Relaxed surfaces of Hg2Ta3Se6 (Pc)

Miller indices refer to the conventional cell with roughly a = 25.3 Å, b = 3.4 Å, c = 6.0 Å, beta = 92.5°. A slab's termination, or an adsorbate's site, needn't be the most stable one. Unless it was free, the lattice is the bulk crystal's, which may come from another functional.

A (100) slab (4 Hg, 12 Se and 6 Ta atoms, net moment 3.8 μB), relaxed in r2SCAN+rVV10 with the first 10 atoms held:
22
Lattice="3.4306 0 0 0 5.9663 0 0 0 37.1409" pbc="T T F"
Hg 3.402 1.999 13.851
Hg 0.029 4.982 13.851
Se 2.559 0.504 16.914
Se 0.872 3.487 16.914
Ta 0.847 1.497 18.581
Ta 2.584 4.48 18.581
Se 2.559 0.504 20.249
Se 0.872 3.487 20.249
Hg 3.39 2.087 23.301
Hg 0.04 5.071 23.301
Se 0.86 0.537 7.446
Se 2.571 3.52 7.446
Ta 0.854 2.524 9.112
Ta 2.577 5.507 9.112
Se 0.867 0.534 10.785
Se 2.563 3.517 10.785
Se 2.563 0.487 26.356
Se 0.868 3.47 26.356
Ta 0.853 1.481 28.028
Ta 2.578 4.464 28.028
Se 2.57 0.484 29.695
Se 0.86 3.467 29.695

A (100) slab (4 Hg, 12 Se and 6 Ta atoms, net moment 3.9 μB), relaxed in r2SCAN+rVV10 with the first 12 atoms held:
22
Lattice="3.4306 0 0 0 5.9663 0 0 0 37.1815" pbc="T T F"
Hg 0.04 0.137 13.836
Hg 3.39 3.12 13.836
Se 2.562 1.528 16.889
Se 0.869 4.512 16.889
Ta 0.852 2.522 18.566
Ta 2.578 5.505 18.566
Se 2.57 1.525 20.227
Se 0.861 4.508 20.227
Se 0.861 0.528 23.33
Se 2.57 3.511 23.33
Ta 0.852 2.515 24.991
Ta 2.578 5.498 24.991
Se 2.569 1.52 7.438
Se 0.861 4.503 7.438
Ta 0.852 2.516 9.104
Ta 2.578 5.499 9.104
Se 2.562 1.522 10.776
Se 0.869 4.505 10.776
Se 0.869 0.525 26.669
Se 2.562 3.508 26.669
Hg 3.415 1.97 29.647
Hg 0.015 4.953 29.647
